Relaxed crystal structures

RbPd2Sb2 (C2/m), relaxed in r2SCAN+rVV10:
{"group": "C2/m", "cell": {"a": 6.072, "b": 7.23, "c": 6.759, "beta": 110.95}, "sites": [["Rb", "2a", 0, 0, 0], ["Pd", "4h", 0, 0.2, 0.5], ["Sb", "4i", 0.3812, 0, 0.6695]]}

Y2NiSb2 (I-42d), relaxed in r2SCAN+rVV10:
{"group": "I-42d", "cell": {"a": 6.27, "c": 12.471}, "sites": [["Ni", "4a", 0, 0, 0], ["Sb", "8d", 0.2249, 0.25, 0.125], ["Y", "8d", 0.7207, 0.25, 0.125]]}

La2PtSb2 (I-42d), relaxed in r2SCAN+rVV10:
{"group": "I-42d", "cell": {"a": 6.7, "c": 13.268}, "sites": [["Pt", "4a", 0, 0, 0], ["Sb", "8d", 0.2258, 0.25, 0.125], ["La", "8d", 0.7179, 0.25, 0.125]]}

Ca2ZnSb2 (I-42d), relaxed in r2SCAN+rVV10:
{"group": "I-42d", "cell": {"a": 6.588, "c": 12.769}, "sites": [["Zn", "4a", 0, 0, 0], ["Sb", "8d", 0.2177, 0.25, 0.125], ["Ca", "8d", 0.6937, 0.25, 0.125]]}

Ca2BeSb2 (I-42d), relaxed in r2SCAN+rVV10:
{"group": "I-42d", "cell": {"a": 6.43, "c": 12.49}, "sites": [["Be", "4a", 0, 0, 0], ["Sb", "8d", 0.1988, 0.25, 0.125], ["Ca", "8d", 0.6898, 0.25, 0.125]]}

Sr2BeSb2 (I-42d), relaxed in r2SCAN+rVV10:
{"group": "I-42d", "cell": {"a": 6.71, "c": 12.988}, "sites": [["Be", "4a", 0, 0, 0], ["Sb", "8d", 0.1877, 0.25, 0.125], ["Sr", "8d", 0.6866, 0.25, 0.125]]}

Ca2BeSb2 (I-42d), relaxed in r2SCANh:
{"group": "I-42d", "cell": {"a": 6.455, "c": 12.513}, "sites": [["Be", "4a", 0, 0, 0], ["Sb", "8d", 0.1979, 0.25, 0.125], ["Ca", "8d", 0.6899, 0.25, 0.125]]}

Sr2CoSb2 (I-42d), relaxed in r2SCAN+rVV10:
{"group": "I-42d", "cell": {"a": 6.766, "c": 13.231}, "sites": [["Co", "4a", 0, 0, 0], ["Sb", "8d", 0.1874, 0.25, 0.125], ["Sr", "8d", 0.6849, 0.25, 0.125]]}

Ba2BeSb2 (Ibam), relaxed in r2SCAN+rVV10:
{"group": "Ibam", "cell": {"a": 14, "b": 7.126, "c": 6.782}, "sites": [["Be", "4a", 0, 0, 0.25], ["Sb", "8j", 0.1043, 0.1917, 0], ["Ba", "8j", 0.3629, 0.2009, 0]]}

Sr2BeSb2 (Pmmn), relaxed in r2SCAN+rVV10:
{"group": "Pmmn", "origin": 2, "cell": {"a": 4.388, "b": 8.579, "c": 8.018}, "sites": [["Be", "2a", 0.25, 0.25, 0.899], ["Sb", "2a", 0.25, 0.25, 0.5995], ["Sb", "2b", 0.25, 0.75, 0.9389], ["Sr", "4e", 0.25, 0.0103, 0.2677]]}

Sr2BeSb2 (Pnma), relaxed in r2SCAN+rVV10:
{"group": "Pnma", "cell": {"a": 7.667, "b": 8.584, "c": 9.253}, "sites": [["Be", "4c", 0.934, 0.25, 0.1294], ["Sb", "4c", 0.1045, 0.25, 0.3589], ["Sb", "4c", 0.0778, 0.25, 0.8979], ["Sr", "8d", 0.2677, 0.9876, 0.1262]]}
